Relaxed point defects in Mg3Sn3Al2Ga8P16 (Pmn21)

Each is one defect in a periodic cell, named by the atoms that it adds and removes. Nearby atoms may have rearranged, and its site needn't be the most stable one. Unless it was free, the lattice is the bulk crystal's, which may come from another functional.

Al in place of one Mg atom (Al17Ga64Mg23P128Sn24, charge +1), relaxed in r2SCAN:
256
Lattice="-7.889 0 12.9861 -7.889 0 -12.9861 0 -27.4649 0" pbc="T T T"
Al -7.889 -8.115 -12.976
P -7.889 -14.829 -10.578
P -7.889 -8.197 -10.571
P -7.889 -21.696 -10.473
P -7.89 -1.192 -10.47
Sn -7.89 -5.751 -9.762
Sn -7.89 -26.237 -9.739
Ga -9.848 -22.847 -9.732
Ga -5.931 -22.847 -9.733
Sn -7.889 -19.279 -9.725
Ga -9.848 -15.907 -9.741
Ga -5.93 -15.907 -9.741
Ga -7.889 -12.632 -9.741
Al -9.845 -2.338 -9.741
Al -5.934 -2.338 -9.741
P -9.85 -22.929 -7.371
P -5.928 -22.929 -7.372
P -9.808 -9.362 -7.395
P -5.97 -9.362 -7.396
P -9.841 -2.434 -7.378
P -5.938 -2.434 -7.378
P -9.871 -15.926 -7.331
P -5.907 -15.926 -7.331
P -7.889 -12.626 -7.333
P -7.889 -26.188 -7.226
P -7.889 -19.245 -7.208
P -7.889 -5.707 -7.249
Al -9.876 -25.119 -6.494
Al -5.902 -25.119 -6.494
Mg -7.889 -21.659 -6.491
Sn -3.944 -21.702 -6.489
Ga -9.853 -18.14 -6.483
Ga -5.925 -18.14 -6.483
Ga -7.89 -14.857 -6.501
Ga -9.873 -11.558 -6.511
Ga -5.905 -11.558 -6.512
Sn -11.829 -8.19 -6.49
Sn -3.949 -8.19 -6.49
Mg -7.889 -8.085 -6.465
Ga -9.872 -4.62 -6.501
Ga -5.907 -4.619 -6.501
Sn -3.945 -1.221 -6.491
Mg -7.89 -1.14 -6.495
P -9.883 -25.035 -4.129
P -5.896 -25.034 -4.129
P -9.901 -18.092 -4.115
P -5.877 -18.092 -4.115
P -11.834 -14.838 -4.082
P -7.889 -14.823 -4.086
P -3.944 -14.838 -4.082
P -9.853 -11.538 -4.097
P -5.925 -11.538 -4.098
P -9.867 -4.538 -4.138
P -5.912 -4.538 -4.138
P -11.833 -21.783 -3.974
P -3.945 -21.783 -3.974
P -7.889 -21.694 -3.976
P -11.84 -8.221 -3.963
P -7.89 -8.196 -3.96
P -3.939 -8.222 -3.964
P -11.84 -1.288 -3.976
P -3.939 -1.287 -3.976
P -7.889 -1.191 -3.977
Ga -11.833 -12.614 -3.259
Ga -7.889 -12.619 -3.263
Ga -3.946 -12.614 -3.259
Mg -11.824 -5.806 -3.262
Mg -3.955 -5.806 -3.262
Al -9.845 -2.345 -3.256
Al -5.934 -2.345 -3.256
Mg -11.835 -26.324 -3.249
Mg -3.944 -26.324 -3.249
Sn -7.889 -26.238 -3.247
Ga -9.848 -22.848 -3.238
Ga -5.931 -22.848 -3.238
Mg -11.834 -19.388 -3.235
Mg -3.944 -19.388 -3.234
Sn -7.889 -19.275 -3.231
Ga -9.846 -15.903 -3.249
Ga -5.932 -15.903 -3.249
Ga -9.877 -9.334 -3.247
Ga -5.902 -9.334 -3.248
Sn -7.89 -5.763 -3.245
P -13.816 -22.931 -0.877
P -9.852 -22.936 -0.877
P -5.926 -22.936 -0.877
P -1.963 -22.931 -0.877
P -9.854 -9.374 -0.876
P -5.924 -9.374 -0.877
P -13.85 -2.474 -0.881
P -1.929 -2.474 -0.881
P -9.845 -2.435 -0.888
P -5.934 -2.435 -0.888
P -13.797 -15.923 -0.841
P -9.873 -15.913 -0.84
P -5.906 -15.913 -0.839
P -1.982 -15.923 -0.841
P -11.852 -12.615 -0.84
P -7.889 -12.609 -0.845
P -3.926 -12.614 -0.84
P -13.905 -9.314 -0.838
P -1.873 -9.313 -0.838
P -11.842 -26.292 -0.729
P -3.936 -26.292 -0.729
P -7.889 -26.191 -0.734
P -11.834 -19.269 -0.726
P -3.944 -19.268 -0.726
P -7.889 -19.236 -0.715
P -11.821 -5.766 -0.744
P -3.958 -5.767 -0.744
P -7.889 -5.693 -0.73
Al -13.793 -25.122 -0.001
Al -9.88 -25.129 -0.002
Al -5.898 -25.129 -0.002
Al -1.986 -25.122 -0.001
Sn -11.833 -21.699 0.003
Mg -7.889 -21.659 -0.005
Sn -3.946 -21.699 0.003
Mg 0 -21.661 -0.002
Ga -13.815 -18.139 0.009
Ga -9.855 -18.132 0.009
Ga -5.923 -18.132 0.009
Ga -1.963 -18.139 0.008
Ga -11.841 -14.838 -0.01
Ga -7.889 -14.842 -0.012
Ga -3.938 -14.838 -0.009
Ga -13.819 -11.561 0.012
Ga -9.881 -11.565 -0.002
Ga -5.898 -11.565 -0.002
Ga -1.959 -11.56 0.012
Sn -11.83 -8.158 0.029
Sn -3.949 -8.158 0.029
Mg -7.889 -8.092 -0.001
Ga -13.781 -4.656 0.018
Ga -1.998 -4.656 0.018
Ga -9.863 -4.609 0.01
Ga -5.916 -4.609 0.01
Sn -11.847 -1.242 -0.001
Sn -3.932 -1.243 -0.001
Mg -7.89 -1.141 -0.001
Mg -0.001 -1.144 -0.001
P -13.786 -25.035 2.364
P -9.882 -25.036 2.364
P -5.897 -25.036 2.364
P -1.993 -25.034 2.363
P -13.768 -18.094 2.376
P -9.901 -18.092 2.376
P -5.877 -18.092 2.377
P -2.01 -18.093 2.376
P -11.833 -14.843 2.407
P -7.889 -14.82 2.405
P -3.945 -14.843 2.407
P -13.814 -11.552 2.41
P -1.965 -11.552 2.41
P -9.851 -11.542 2.405
P -5.928 -11.542 2.405
P -13.785 -4.541 2.369
P -9.872 -4.537 2.369
P -5.907 -4.538 2.369
P -1.994 -4.541 2.369
P -11.834 -21.782 2.517
P -3.945 -21.782 2.517
P -7.889 -21.694 2.511
P -11.823 -8.21 2.535
P -7.889 -8.193 2.512
P -3.955 -8.21 2.535
P -11.834 -1.286 2.512
P -3.945 -1.286 2.512
P -7.889 -1.194 2.519
Mg -11.834 -26.323 3.244
Mg -3.944 -26.323 3.244
Sn -7.89 -26.24 3.246
Ga -9.844 -15.905 3.243
Ga -5.935 -15.905 3.243
Ga -11.823 -12.625 3.241
Ga -7.889 -12.622 3.243
Ga -3.956 -12.625 3.241
Ga -13.775 -9.343 3.22
Ga -2.004 -9.343 3.22
Sn -7.89 -5.765 3.247
Al -9.843 -2.345 3.249
Al -5.936 -2.345 3.249
Ga -9.847 -22.848 3.251
Ga -5.932 -22.848 3.251
Mg -11.834 -19.387 3.259
Mg -3.944 -19.387 3.259
Sn -7.889 -19.277 3.257
Ga -9.861 -9.337 3.252
Ga -5.918 -9.337 3.252
Mg -11.824 -5.8 3.263
Mg -3.955 -5.8 3.263
P -9.85 -22.929 5.612
P -5.929 -22.929 5.612
P -9.829 -9.375 5.62
P -5.949 -9.375 5.619
P -9.842 -2.435 5.616
P -5.937 -2.435 5.616
P -9.871 -15.924 5.653
P -5.907 -15.924 5.653
P -11.834 -12.64 5.656
P -7.889 -12.624 5.662
P -3.944 -12.639 5.657
P -11.834 -26.276 5.763
P -3.944 -26.276 5.763
P -7.889 -26.186 5.759
P -11.833 -19.273 5.767
P -3.945 -19.273 5.767
P -7.889 -19.245 5.774
P -11.829 -5.771 5.772
P -3.95 -5.771 5.772
P -7.889 -5.684 5.764
Al -9.876 -25.118 6.491
Al -5.902 -25.118 6.491
Mg -7.889 -21.659 6.492
Sn -3.946 -21.702 6.497
Ga -9.852 -18.139 6.5
Ga -5.926 -18.139 6.5
Ga -7.89 -14.856 6.483
Ga -11.834 -14.849 6.487
Ga -3.944 -14.849 6.487
Ga -9.876 -11.564 6.492
Ga -5.902 -11.564 6.492
Mg -7.889 -8.08 6.471
Ga -9.87 -4.616 6.508
Ga -5.91 -4.616 6.508
Sn -3.945 -1.221 6.495
Mg -7.89 -1.138 6.492
P -9.883 -25.033 8.856
P -5.896 -25.034 8.856
P -9.9 -18.093 8.868
P -5.878 -18.093 8.869
P -7.889 -14.823 8.901
P -9.851 -11.534 8.911
P -5.928 -11.534 8.911
P -9.868 -4.547 8.877
P -5.912 -4.547 8.877
P -7.889 -21.697 9.007
P -7.89 -8.198 8.984
P -7.889 -1.192 9.011
Sn -7.889 -26.236 9.737
Ga -9.848 -22.848 9.748
Ga -5.931 -22.848 9.748
Ga -9.846 -15.905 9.735
Ga -5.932 -15.905 9.735
Ga -7.889 -12.623 9.728
Ga -9.852 -9.318 9.736
Ga -5.928 -9.318 9.736
Sn -7.89 -5.793 9.735
Al -9.838 -2.348 9.74
Al -5.941 -2.349 9.74
Sn -7.889 -19.278 9.752
P -7.889 -12.628 12.146
P -7.889 -26.193 12.251
P -7.889 -19.245 12.268
P -7.89 -5.817 12.292
Ga -7.889 -14.864 12.98

Sn in place of one Ga atom (Al16Ga63Mg24P128Sn25, charge +1), relaxed in r2SCAN:
256
Lattice="-7.889 0 12.9861 -7.889 0 -12.9861 0 -27.4649 0" pbc="T T T"
Mg -7.889 -8.068 -12.97
P -7.889 -21.697 -10.47
P -7.889 -8.188 -10.465
P -7.889 -1.193 -10.47
P -7.889 -14.824 -10.447
Sn -7.889 -26.246 -9.741
Ga -9.85 -22.857 -9.732
Ga -5.929 -22.857 -9.732
Sn -7.889 -19.289 -9.714
Ga -7.889 -12.569 -9.721
Ga -5.908 -9.311 -9.727
Sn -7.889 -5.756 -9.734
Al -9.847 -2.343 -9.742
Al -5.931 -2.343 -9.742
P -9.848 -22.93 -7.373
P -5.93 -22.93 -7.373
P -9.823 -9.369 -7.361
P -5.955 -9.369 -7.361
P -9.842 -2.429 -7.378
P -5.936 -2.429 -7.378
P -9.875 -15.935 -7.32
P -5.904 -15.934 -7.32
P -7.889 -12.617 -7.319
P -7.889 -26.186 -7.229
P -7.889 -19.248 -7.2
P -7.889 -5.681 -7.221
Al -9.876 -25.124 -6.497
Al -5.902 -25.124 -6.497
Mg -7.889 -21.666 -6.49
Sn -3.945 -21.712 -6.492
Ga -9.857 -18.15 -6.476
Ga -5.922 -18.15 -6.477
Ga -7.89 -14.851 -6.507
Ga -9.879 -11.554 -6.489
Ga -5.9 -11.554 -6.489
Sn -11.833 -8.177 -6.481
Sn -3.945 -8.177 -6.481
Mg -7.889 -8.072 -6.481
Ga -9.874 -4.611 -6.486
Ga -5.905 -4.611 -6.486
Sn -3.945 -1.222 -6.494
Mg -7.889 -1.142 -6.497
P -9.88 -25.036 -4.133
P -5.898 -25.036 -4.133
P -9.899 -18.094 -4.111
P -5.878 -18.094 -4.111
P -11.822 -14.834 -4.092
P -7.889 -14.818 -4.092
P -3.955 -14.834 -4.092
P -9.851 -11.532 -4.082
P -5.927 -11.532 -4.082
P -9.873 -4.533 -4.127
P -5.905 -4.534 -4.127
P -11.834 -21.786 -3.977
P -3.944 -21.786 -3.977
P -7.889 -21.698 -3.977
P -11.833 -8.212 -3.964
P -7.89 -8.188 -3.973
P -3.946 -8.212 -3.964
P -11.833 -1.277 -3.981
P -3.945 -1.277 -3.981
P -7.889 -1.192 -3.979
Ga -9.84 -15.903 -3.256
Ga -5.938 -15.903 -3.256
Ga -11.83 -12.608 -3.261
Ga -7.889 -12.613 -3.255
Ga -3.95 -12.608 -3.261
Mg -11.833 -26.324 -3.249
Mg -3.945 -26.323 -3.249
Sn -7.889 -26.246 -3.249
Ga -9.848 -22.856 -3.242
Ga -5.93 -22.855 -3.242
Mg -11.829 -19.397 -3.237
Mg -3.948 -19.397 -3.237
Sn -7.889 -19.285 -3.231
Ga -13.796 -9.313 -3.243
Ga -9.87 -9.316 -3.238
Ga -5.91 -9.316 -3.238
Ga -1.983 -9.313 -3.243
Mg -11.833 -5.797 -3.247
Sn -7.889 -5.756 -3.243
Mg -3.945 -5.797 -3.247
Al -9.846 -2.342 -3.25
Al -5.932 -2.342 -3.25
P -13.82 -22.931 -0.88
P -9.844 -22.937 -0.882
P -5.934 -22.937 -0.882
P -1.958 -22.931 -0.88
P -13.685 -15.988 -0.881
P -2.094 -15.988 -0.881
P -13.838 -9.357 -0.871
P -9.823 -9.365 -0.87
P -5.955 -9.365 -0.87
P -1.94 -9.356 -0.87
P -13.825 -2.428 -0.884
P -9.841 -2.427 -0.885
P -5.937 -2.427 -0.885
P -1.953 -2.428 -0.884
P -9.858 -15.932 -0.844
P -5.92 -15.931 -0.844
P -11.827 -12.64 -0.84
P -7.889 -12.623 -0.838
P -3.951 -12.64 -0.84
P -11.833 -26.274 -0.731
P -3.944 -26.274 -0.731
P -7.889 -26.191 -0.737
P -11.82 -19.29 -0.726
P -7.889 -19.252 -0.714
P -3.959 -19.29 -0.726
P -11.831 -5.756 -0.732
P -3.947 -5.756 -0.732
P -7.889 -5.679 -0.729
Al -13.79 -25.125 -0.004
Al -9.875 -25.128 -0.003
Al -5.903 -25.128 -0.003
Al -1.988 -25.125 -0.004
Sn -11.829 -21.724 0.004
Mg -7.889 -21.668 0
Sn -3.95 -21.724 0.004
Mg 0 -21.665 0.001
Ga -13.796 -18.193 0.021
Ga -1.983 -18.192 0.02
Ga -9.848 -18.144 0.013
Ga -5.931 -18.143 0.013
Ga -11.78 -14.83 0.014
Ga -7.889 -14.848 -0.009
Ga -3.998 -14.829 0.013
Ga -9.869 -11.55 0.001
Ga -5.91 -11.55 0.001
Ga -13.75 -11.525 0.014
Ga -2.03 -11.524 0.014
Sn -11.826 -8.166 0.014
Sn -3.952 -8.166 0.014
Mg -7.889 -8.07 0.013
Ga -13.794 -4.608 0.008
Ga -9.871 -4.606 0.009
Ga -5.907 -4.606 0.009
Ga -1.985 -4.608 0.008
Sn -11.833 -1.222 -0.001
Sn -3.945 -1.222 -0.001
Mg -7.889 -1.143 -0.001
Mg 0 -1.142 -0.002
P -13.787 -25.037 2.361
P -9.88 -25.035 2.361
P -5.898 -25.035 2.361
P -1.991 -25.037 2.362
P -13.769 -18.098 2.38
P -9.899 -18.091 2.378
P -5.879 -18.091 2.378
P -2.008 -18.098 2.379
P -11.825 -14.835 2.42
P -7.889 -14.817 2.406
P -3.953 -14.835 2.419
P -13.809 -11.532 2.415
P -9.851 -11.533 2.41
P -5.927 -11.533 2.409
P -1.97 -11.533 2.415
P -13.794 -4.535 2.368
P -9.873 -4.534 2.368
P -5.905 -4.534 2.368
P -1.984 -4.535 2.368
P -11.833 -21.786 2.517
P -3.945 -21.786 2.517
P -7.889 -21.699 2.512
P -11.834 -8.213 2.53
P -7.889 -8.188 2.521
P -3.945 -8.213 2.53
P -11.833 -1.278 2.512
P -3.945 -1.278 2.512
P -7.889 -1.192 2.517
Mg -11.833 -26.324 3.243
Mg -3.945 -26.324 3.243
Sn -7.889 -26.245 3.246
Ga -9.836 -15.904 3.247
Ga -5.942 -15.904 3.247
Ga -11.827 -12.604 3.248
Ga -7.89 -12.613 3.241
Ga -3.953 -12.605 3.247
Mg -11.833 -5.798 3.248
Mg -3.945 -5.798 3.248
Al -9.846 -2.342 3.244
Al -5.932 -2.343 3.244
Ga -9.847 -22.855 3.254
Ga -5.931 -22.855 3.254
Mg -11.827 -19.396 3.256
Mg -3.95 -19.396 3.256
Sn -7.889 -19.286 3.256
Ga -13.777 -15.927 3.273
Ga -2.001 -15.927 3.273
Ga -9.87 -9.316 3.254
Ga -5.909 -9.317 3.254
Ga -1.981 -9.311 3.259
Sn -7.889 -5.757 3.251
P -9.848 -22.931 5.614
P -5.93 -22.932 5.614
P -9.824 -9.366 5.621
P -5.954 -9.366 5.621
P -9.842 -2.429 5.609
P -5.936 -2.429 5.609
P -9.871 -15.928 5.656
P -5.907 -15.928 5.656
P -11.837 -12.64 5.657
P -7.889 -12.622 5.659
P -3.942 -12.64 5.657
P -11.834 -26.274 5.76
P -3.944 -26.274 5.76
P -7.889 -26.187 5.758
P -11.838 -19.28 5.763
P -7.889 -19.251 5.772
P -3.941 -19.28 5.763
P -11.834 -5.764 5.76
P -3.944 -5.764 5.76
P -7.889 -5.681 5.765
Al -9.877 -25.124 6.489
Al -5.901 -25.125 6.489
Mg -7.889 -21.666 6.491
Sn -3.945 -21.712 6.495
Ga -9.856 -18.149 6.485
Ga -5.923 -18.148 6.485
Ga -7.889 -14.851 6.475
Ga -11.833 -14.844 6.479
Ga -3.946 -14.845 6.48
Ga -9.879 -11.554 6.481
Ga -5.899 -11.554 6.48
Mg -7.889 -8.073 6.504
Ga -9.874 -4.611 6.499
Ga -5.904 -4.611 6.5
Sn -3.944 -1.222 6.492
Mg -7.889 -1.143 6.49
P -9.881 -25.036 8.854
P -5.898 -25.036 8.854
P -9.905 -18.104 8.856
P -5.873 -18.105 8.856
P -7.889 -14.819 8.908
P -9.863 -11.529 8.893
P -5.916 -11.529 8.893
P -9.874 -4.534 8.86
P -5.904 -4.534 8.86
P -7.889 -21.699 9.007
P -7.889 -8.187 9.014
P -7.889 -1.193 9.008
Sn -7.889 -26.246 9.737
Ga -9.85 -22.856 9.745
Ga -5.929 -22.856 9.745
Sn -7.889 -19.284 9.74
Ga -9.865 -15.91 9.681
Ga -5.914 -15.91 9.681
Ga -7.889 -12.593 9.68
Sn -7.889 -5.754 9.742
Al -9.847 -2.342 9.737
Al -5.931 -2.342 9.737
P -7.889 -12.505 12.114
P -7.889 -26.187 12.25
P -7.89 -19.241 12.262
P -7.889 -5.679 12.257
Sn -7.889 -14.863 12.983

Ga in place of one Mg atom (Al16Ga65Mg23P128Sn24, charge +1), relaxed in r2SCAN:
256
Lattice="-7.889 0 12.9861 -7.889 0 -12.9861 0 -27.4649 0" pbc="T T T"
Ga -7.889 -8.118 -12.971
P -7.889 -14.828 -10.578
P -7.889 -8.199 -10.568
P -7.889 -21.696 -10.473
P -7.889 -1.193 -10.471
Sn -7.89 -5.751 -9.763
Sn -7.89 -26.238 -9.739
Ga -9.848 -22.848 -9.732
Ga -5.931 -22.848 -9.732
Sn -7.889 -19.279 -9.725
Ga -9.848 -15.907 -9.74
Ga -5.93 -15.907 -9.74
Ga -7.889 -12.632 -9.74
Al -9.845 -2.339 -9.741
Al -5.935 -2.339 -9.741
P -9.85 -22.929 -7.371
P -5.928 -22.929 -7.372
P -9.808 -9.361 -7.397
P -5.971 -9.361 -7.398
P -9.841 -2.435 -7.378
P -5.938 -2.435 -7.378
P -9.871 -15.926 -7.331
P -5.907 -15.926 -7.331
P -7.889 -12.625 -7.332
P -7.889 -5.707 -7.25
P -7.889 -26.188 -7.226
P -7.889 -19.246 -7.208
Al -9.876 -25.119 -6.494
Al -5.902 -25.119 -6.494
Sn -11.834 -21.702 -6.489
Mg -7.889 -21.66 -6.492
Sn -3.944 -21.702 -6.489
Ga -9.853 -18.141 -6.483
Ga -5.925 -18.14 -6.483
Ga -7.89 -14.856 -6.501
Ga -9.873 -11.557 -6.513
Ga -5.906 -11.557 -6.513
Sn -11.829 -8.19 -6.49
Sn -3.95 -8.19 -6.49
Mg -7.889 -8.085 -6.466
Ga -9.872 -4.62 -6.501
Ga -5.907 -4.62 -6.501
Sn -3.945 -1.222 -6.491
Mg -7.89 -1.141 -6.496
P -9.883 -25.035 -4.129
P -5.896 -25.035 -4.129
P -9.901 -18.092 -4.115
P -5.877 -18.092 -4.115
P -11.834 -14.838 -4.082
P -7.889 -14.822 -4.087
P -3.944 -14.838 -4.083
P -9.853 -11.538 -4.098
P -5.926 -11.538 -4.099
P -9.866 -4.538 -4.138
P -5.913 -4.538 -4.138
P -11.834 -21.783 -3.974
P -3.945 -21.783 -3.974
P -7.889 -21.694 -3.976
P -11.839 -8.221 -3.963
P -7.89 -8.196 -3.961
P -3.939 -8.221 -3.964
P -11.841 -1.288 -3.976
P -3.938 -1.288 -3.976
P -7.889 -1.192 -3.977
Ga -11.832 -12.613 -3.26
Ga -7.89 -12.618 -3.263
Ga -3.947 -12.613 -3.26
Mg -11.824 -5.806 -3.263
Mg -3.955 -5.806 -3.263
Al -9.845 -2.345 -3.256
Al -5.934 -2.345 -3.256
Mg -11.835 -26.325 -3.249
Mg -3.944 -26.325 -3.249
Sn -7.889 -26.239 -3.247
Ga -9.848 -22.849 -3.238
Ga -5.931 -22.849 -3.238
Mg -11.834 -19.388 -3.234
Mg -3.944 -19.388 -3.234
Sn -7.889 -19.275 -3.231
Ga -9.846 -15.903 -3.249
Ga -5.932 -15.903 -3.249
Ga -9.876 -9.334 -3.248
Ga -5.903 -9.334 -3.249
Sn -7.89 -5.763 -3.245
P -13.816 -22.932 -0.877
P -9.852 -22.937 -0.877
P -5.926 -22.937 -0.877
P -1.962 -22.932 -0.877
P -9.855 -9.373 -0.876
P -5.924 -9.374 -0.877
P -13.851 -2.478 -0.88
P -1.928 -2.478 -0.88
P -9.845 -2.435 -0.888
P -5.934 -2.435 -0.888
P -13.798 -15.923 -0.841
P -9.873 -15.912 -0.84
P -5.905 -15.912 -0.839
P -1.981 -15.923 -0.842
P -11.852 -12.612 -0.841
P -7.889 -12.609 -0.844
P -3.926 -12.612 -0.841
P -13.904 -9.312 -0.834
P -1.875 -9.311 -0.835
P -11.843 -26.293 -0.729
P -3.935 -26.293 -0.729
P -7.889 -26.191 -0.735
P -11.835 -19.269 -0.726
P -3.944 -19.268 -0.726
P -7.889 -19.236 -0.715
P -11.821 -5.766 -0.745
P -3.958 -5.766 -0.745
P -7.889 -5.693 -0.73
Al -13.793 -25.123 -0.001
Al -9.88 -25.13 -0.001
Al -5.898 -25.13 -0.001
Al -1.985 -25.123 -0.001
Sn -11.833 -21.7 0.003
Mg -7.889 -21.659 -0.004
Sn -3.946 -21.7 0.003
Mg 0 -21.661 -0.002
Ga -13.816 -18.139 0.009
Ga -9.856 -18.131 0.009
Ga -5.923 -18.131 0.01
Ga -1.963 -18.138 0.009
Ga -11.842 -14.837 -0.01
Ga -7.889 -14.842 -0.012
Ga -3.936 -14.836 -0.01
Ga -13.821 -11.559 0.013
Ga -9.881 -11.565 -0.001
Ga -5.898 -11.565 -0.001
Ga -1.958 -11.558 0.013
Sn -11.83 -8.156 0.03
Sn -3.949 -8.156 0.03
Mg -7.889 -8.092 -0.002
Ga -13.782 -4.661 0.019
Ga -1.997 -4.661 0.019
Ga -9.863 -4.609 0.01
Ga -5.917 -4.609 0.011
Sn -11.849 -1.244 -0.001
Sn -3.931 -1.244 -0.001
Mg -7.89 -1.142 -0.001
Mg -0.001 -1.145 -0.001
P -13.787 -25.035 2.364
P -9.882 -25.037 2.364
P -5.897 -25.037 2.364
P -1.992 -25.035 2.364
P -13.768 -18.094 2.377
P -9.901 -18.092 2.377
P -5.877 -18.092 2.377
P -2.01 -18.093 2.377
P -11.833 -14.842 2.407
P -7.889 -14.82 2.406
P -3.945 -14.842 2.407
P -13.814 -11.552 2.411
P -1.964 -11.552 2.411
P -9.851 -11.541 2.405
P -5.928 -11.541 2.405
P -13.784 -4.542 2.37
P -9.872 -4.538 2.369
P -5.907 -4.538 2.369
P -1.994 -4.542 2.37
P -11.834 -21.783 2.517
P -3.945 -21.783 2.517
P -7.889 -21.695 2.511
P -11.823 -8.21 2.536
P -7.89 -8.194 2.512
P -3.955 -8.209 2.536
P -11.834 -1.287 2.512
P -3.945 -1.287 2.513
P -7.89 -1.195 2.519
Mg -11.835 -26.323 3.244
Mg -3.944 -26.323 3.244
Sn -7.889 -26.241 3.246
Ga -9.844 -15.905 3.243
Ga -5.934 -15.905 3.243
Ga -11.823 -12.625 3.241
Ga -7.89 -12.622 3.244
Ga -3.956 -12.625 3.241
Ga -13.775 -9.343 3.219
Ga -2.004 -9.343 3.219
Sn -7.89 -5.765 3.248
Al -9.843 -2.345 3.249
Al -5.936 -2.346 3.249
Ga -9.847 -22.849 3.251
Ga -5.932 -22.849 3.251
Mg -11.834 -19.388 3.259
Mg -3.944 -19.388 3.259
Sn -7.889 -19.277 3.258
Ga -9.861 -9.336 3.253
Ga -5.918 -9.336 3.252
Mg -11.823 -5.8 3.264
Mg -3.956 -5.8 3.264
P -9.85 -22.929 5.612
P -5.929 -22.929 5.612
P -9.83 -9.374 5.62
P -5.949 -9.374 5.62
P -9.842 -2.435 5.616
P -5.937 -2.435 5.616
P -9.872 -15.925 5.654
P -5.907 -15.925 5.654
P -11.834 -12.639 5.657
P -7.889 -12.624 5.663
P -3.944 -12.639 5.657
P -11.834 -26.277 5.763
P -3.944 -26.277 5.764
P -7.889 -26.186 5.759
P -11.834 -19.273 5.767
P -3.945 -19.273 5.767
P -7.889 -19.246 5.775
P -11.829 -5.77 5.773
P -3.95 -5.771 5.773
P -7.89 -5.684 5.764
Al -9.876 -25.118 6.491
Al -5.902 -25.119 6.491
Mg -7.889 -21.66 6.492
Ga -9.852 -18.14 6.5
Ga -5.926 -18.14 6.501
Ga -7.89 -14.857 6.483
Ga -11.835 -14.849 6.487
Ga -3.944 -14.849 6.487
Ga -9.877 -11.563 6.493
Ga -5.902 -11.563 6.493
Mg -7.889 -8.08 6.472
Ga -9.87 -4.616 6.508
Ga -5.91 -4.616 6.508
Sn -3.945 -1.222 6.495
Mg -7.89 -1.138 6.492
P -9.882 -25.034 8.856
P -5.896 -25.035 8.856
P -9.9 -18.093 8.869
P -5.878 -18.093 8.869
P -7.889 -14.822 8.9
P -9.851 -11.532 8.912
P -5.928 -11.531 8.912
P -9.866 -4.547 8.876
P -5.912 -4.548 8.877
P -7.889 -21.697 9.007
P -7.89 -8.198 8.986
P -7.889 -1.193 9.011
Sn -7.889 -26.237 9.738
Ga -9.848 -22.848 9.748
Ga -5.931 -22.849 9.748
Ga -9.847 -15.904 9.735
Ga -5.932 -15.904 9.735
Ga -7.889 -12.622 9.727
Ga -9.851 -9.315 9.739
Ga -5.929 -9.315 9.739
Sn -7.89 -5.795 9.736
Al -9.838 -2.349 9.741
Al -5.941 -2.35 9.741
Sn -7.889 -19.279 9.752
P -7.89 -12.626 12.146
P -7.889 -26.194 12.251
P -7.889 -19.245 12.269
P -7.89 -5.822 12.293
Ga -7.889 -14.863 12.981
